Relaxed structures: R-3m RbLaS2(0001) on R-3 SbI3(0001)

6 cells of RbLaS2(0001) on 2 of SbI3(0001), with [1-100] along [1-210]; the film is strained by −0.1% and −0.1% in the plane and +0.1% along its normal. The learned potential PET-MAD placed the film on the substrate, for up to three pairs of terminations. DFT then relaxed up to 6 Å on each side of the interface, with the rest of the substrate held and the rest of the film rigid, and the same atoms of each slab alone.

The interface (36 I, 18 La, 18 Rb, 36 S and 12 Sb atoms), relaxed in r2SCAN+rVV10:
120
Lattice="7.4315 0 0 0 12.8717 0 0 0 56" pbc="T T F"
I 1.218 2.159 6.846
I 4.981 4.308 6.845
I 1.244 6.409 6.846
I 4.934 8.595 6.846
I 1.265 10.744 6.845
I 4.96 12.845 6.846
Sb 0.005 0.001 8.627
Sb 0.004 4.295 8.588
Sb 3.721 6.437 8.627
Sb 3.72 10.731 8.588
I 6.226 2.13 10.372
I 2.479 4.321 10.37
I 6.17 6.42 10.375
I 2.51 8.566 10.372
I 6.195 10.757 10.37
I 2.454 12.856 10.375
I 4.919 0.023 13.711
I 1.276 2.164 13.711
I 4.952 4.249 13.711
I 1.203 6.458 13.711
I 4.992 8.6 13.711
I 1.237 10.685 13.711
Sb 3.716 2.145 15.454
Sb 0 4.291 15.514
Sb 0 8.581 15.454
Sb 3.716 10.726 15.514
I 6.195 2.187 17.257
I 2.44 4.271 17.257
I 6.228 6.413 17.257
I 2.479 8.623 17.257
I 6.156 10.707 17.257
I 2.512 12.849 17.257
I 4.992 0 20.574
I 1.247 2.099 20.561
I 4.946 4.302 20.553
I 1.275 6.471 20.571
I 4.967 8.574 20.576
I 1.195 10.734 20.593
Sb 7.409 0.006 22.331
Sb 3.74 2.163 22.318
Sb 3.729 6.44 22.303
Sb 7.402 8.592 22.365
I 2.478 0.041 24.102
I 6.153 2.169 24.128
I 2.417 4.303 24.066
I 6.177 6.457 24.143
I 2.459 8.585 24.101
I 6.309 10.737 24.206
Rb 3.638 2.175 27.016
Rb 3.636 6.452 27.014
Rb 3.636 10.75 27.009
S 2.402 0.023 29.006
S 2.399 4.314 29.011
S 2.401 8.605 29.005
S 6.036 2.171 29.076
S 6.035 6.458 29.076
S 6.033 10.751 29.07
La 1.099 2.168 30.492
La 1.099 6.46 30.492
La 1.099 10.75 30.489
La 4.85 0.024 30.59
La 4.851 4.314 30.593
La 4.85 8.605 30.589
S 7.345 0.022 32.071
S 3.567 2.168 32.096
S 7.345 4.314 32.073
S 3.567 6.461 32.095
S 7.345 8.606 32.07
S 3.566 10.75 32.094
Rb 2.358 0.024 34.349
Rb 6.074 2.169 34.349
Rb 2.358 4.314 34.349
Rb 6.074 6.46 34.349
Rb 2.358 8.605 34.349
Rb 6.074 10.75 34.349
S 4.836 0.024 36.629
S 1.12 2.169 36.629
S 4.836 4.314 36.629
S 1.12 6.46 36.629
S 4.836 8.605 36.629
S 1.12 10.75 36.629
La 7.313 0.024 38.158
La 3.597 2.169 38.158
La 7.313 4.314 38.158
La 3.597 6.46 38.158
La 7.313 8.605 38.158
La 3.597 10.75 38.158
S 2.358 0.024 39.687
S 6.074 2.169 39.687
S 2.358 4.314 39.687
S 6.074 6.46 39.687
S 2.358 8.605 39.687
S 6.074 10.75 39.687
Rb 4.836 0.024 41.967
Rb 1.12 2.169 41.967
Rb 4.836 4.314 41.967
Rb 1.12 6.46 41.967
Rb 4.836 8.605 41.967
Rb 1.12 10.75 41.967
S 7.285 0.024 44.206
S 3.626 2.17 44.201
S 7.285 4.315 44.206
S 3.626 6.461 44.201
S 7.285 8.605 44.206
S 3.626 10.751 44.201
La 2.339 0.023 45.692
La 2.339 4.313 45.692
La 2.339 8.604 45.692
La 6.097 2.166 45.778
La 6.097 6.457 45.778
La 6.097 10.747 45.778
S 1.146 2.17 47.226
S 1.146 6.461 47.226
S 1.146 10.751 47.226
S 4.8 0.023 47.285
S 4.8 4.313 47.285
S 4.8 8.604 47.285
Rb 3.567 2.164 49.24
Rb 3.567 6.455 49.24
Rb 3.567 10.745 49.24

The strained slab of R-3m RbLaS2(0001) alone (18 La, 18 Rb and 36 S atoms), relaxed in r2SCAN+rVV10:
72
Lattice="7.4315 0 0 0 12.8717 0 0 0 35.84" pbc="T T F"
Rb 3.645 2.172 6.84
Rb 3.647 6.46 6.841
Rb 3.646 10.752 6.84
S 2.397 0.026 8.749
S 2.398 8.607 8.749
S 6.038 2.173 8.833
S 2.397 4.317 8.75
S 6.038 6.463 8.834
S 6.038 10.753 8.833
La 1.094 2.171 10.268
La 1.094 6.462 10.268
La 1.094 10.752 10.269
La 4.854 0.026 10.365
La 4.854 4.317 10.368
La 4.854 8.608 10.366
S 7.346 0.027 11.835
S 7.346 4.317 11.835
S 7.346 8.608 11.835
S 3.559 2.172 11.852
S 3.559 6.463 11.853
S 3.559 10.754 11.852
Rb 2.357 0.027 14.112
Rb 6.072 2.172 14.112
Rb 2.357 4.318 14.112
Rb 6.072 6.463 14.112
Rb 2.357 8.608 14.112
Rb 6.072 10.753 14.112
S 4.834 0.027 16.392
S 1.118 2.172 16.392
S 4.834 4.318 16.392
S 1.118 6.463 16.392
S 4.834 8.608 16.392
S 1.118 10.753 16.392
La 7.311 0.027 17.921
La 3.595 2.172 17.921
La 7.311 4.318 17.921
La 3.595 6.463 17.921
La 7.311 8.608 17.921
La 3.595 10.753 17.921
S 2.357 0.027 19.45
S 6.072 2.172 19.45
S 2.357 4.318 19.45
S 6.072 6.463 19.45
S 2.356 8.608 19.45
S 6.072 10.753 19.45
Rb 4.834 0.027 21.73
Rb 1.118 2.172 21.73
Rb 4.834 4.318 21.73
Rb 1.118 6.463 21.73
Rb 4.834 8.608 21.73
Rb 1.118 10.753 21.73
S 7.283 0.027 23.969
S 3.624 2.173 23.964
S 7.283 4.318 23.969
S 3.624 6.464 23.964
S 7.283 8.608 23.969
S 3.624 10.755 23.964
La 2.337 0.026 25.455
La 6.095 2.169 25.541
La 2.337 4.316 25.455
La 6.095 6.46 25.541
La 2.337 8.607 25.455
La 6.095 10.751 25.541
S 4.798 0.026 27.048
S 1.144 2.173 26.989
S 4.798 4.316 27.048
S 1.144 6.464 26.989
S 4.798 8.607 27.048
S 1.144 10.755 26.989
Rb 3.565 2.167 29.003
Rb 3.565 6.458 29.003
Rb 3.565 10.748 29.003
